Relaxed crystal structures

Sb2S (P-3m1), relaxed in rev-vdW-DF2:
{"group": "P-3m1", "cell": {"a": 4.135, "c": 16.588}, "sites": [["Sb", "2c", 0, 0, 0.325], ["Sb", "2d", "1/3", "2/3", 0.1008], ["Sb", "2d", "1/3", "2/3", 0.4226], ["S", "1a", 0, 0, 0], ["S", "2d", "1/3", "2/3", 0.8175]]}

Mg2Si (Fm-3m), relaxed in rev-vdW-DF2:
{"group": "Fm-3m", "cell": {"a": 6.344}, "sites": [["Mg", "8c", 0.25, 0.25, 0.25], ["Si", "4a", 0, 0, 0]]}

SrTe2 (I4/mcm), relaxed in rev-vdW-DF2:
{"group": "I4/mcm", "cell": {"a": 7.005, "c": 8.385}, "sites": [["Sr", "4a", 0, 0, 0.25], ["Te", "8h", 0.1428, 0.6428, 0]]}
